Relaxed surfaces of Sr2CdSnNaBi (P3m1)

Miller indices refer to the conventional cell with roughly a = 5.1 Å, c = 7.9 Å. A slab's termination, or an adsorbate's site, needn't be the most stable one. Unless it was free, the lattice is the bulk crystal's, which may come from another functional.

A (0001) slab (2 Bi, 2 Cd, 2 Na, 2 Sn and 4 Sr atoms), relaxed in r2SCAN+rVV10 with the first 5 atoms held:
12
Lattice="5.0399 0 0 -2.52 4.3647 0 0 0 30.3414" pbc="T T F"
Bi 0 2.91 13.707
Na 2.52 1.455 14.28
Sr 0 0 16.061
Sn 2.52 1.455 17.864
Cd 0 2.91 18.376
Sr 0 0 7.878
Sn 2.52 1.455 9.525
Cd 0 2.91 10.215
Sr 0 0 11.925
Sr 0 0 20.223
Bi 0 2.91 21.731
Na 2.52 1.455 22.883

A (0001) slab (4 Bi, 4 Cd, 4 Na, 4 Sn and 8 Sr atoms), relaxed in r2SCAN+rVV10 with the first 10 atoms held:
24
Lattice="5.0399 0 0 0 8.7294 0 0 0 32.1221" pbc="T T F"
Bi 0 2.91 13.707
Bi 2.52 7.274 13.707
Na 2.52 1.455 14.28
Na 0 5.82 14.28
Sr 0 0 16.061
Sr 2.52 4.365 16.061
Sn 2.52 1.455 17.864
Sn 0 5.82 17.864
Cd 0 2.91 18.376
Cd 2.52 7.274 18.376
Sr 0 8.628 7.848
Sn 2.52 1.44 9.391
Cd 0 2.979 9.564
Sn 0 5.831 9.582
Cd 2.52 7.23 9.919
Sr 2.52 4.31 11.707
Sr 0 0.037 11.83
Sr 2.52 4.091 20.18
Sr 0 0.313 20.388
Na 0 5.865 21.323
Bi 2.52 7.312 21.812
Bi 0 3.064 22.633
Na 2.52 1.171 23.366
Sr 2.52 4.89 23.956

A (01-12) slab (5 Bi, 5 Cd, 5 Na, 5 Sn and 10 Sr atoms), relaxed in r2SCAN+rVV10 with the first 8 atoms held:
30
Lattice="5.0399 0 0 0 12.0876 0 0 0 28.8519" pbc="T T F"
Sn 2.52 6.521 12.095
Cd 2.52 8.976 13.738
Bi 0 2.595 14.091
Sr 2.52 0.27 14.415
Sr 0 6.324 14.403
Na 2.52 4.042 14.683
Sn 0 9.673 15.114
Cd 0 0.041 16.757
Bi 0 8.002 8.09
Sr 2.52 5.787 8.194
Cd 2.52 2.146 8.305
Sr 0 11.983 8.402
Na 2.52 9.402 8.543
Sn 0 3.343 9.147
Cd 0 5.994 10.555
Bi 2.52 11.551 10.81
Sr 0 9.196 11.394
Sr 2.52 3.278 11.521
Na 0 0.924 11.625
Bi 2.52 5.913 17.008
Sr 0 3.488 17.479
Sr 2.52 9.518 17.709
Sn 2.52 0.827 17.937
Na 0 7.209 17.874
Cd 2.52 2.808 20.024
Sr 0 0.32 20.164
Bi 0 8.96 20.365
Sr 2.52 6.171 20.483
Sn 0 3.784 20.945
Na 2.52 9.681 21.933
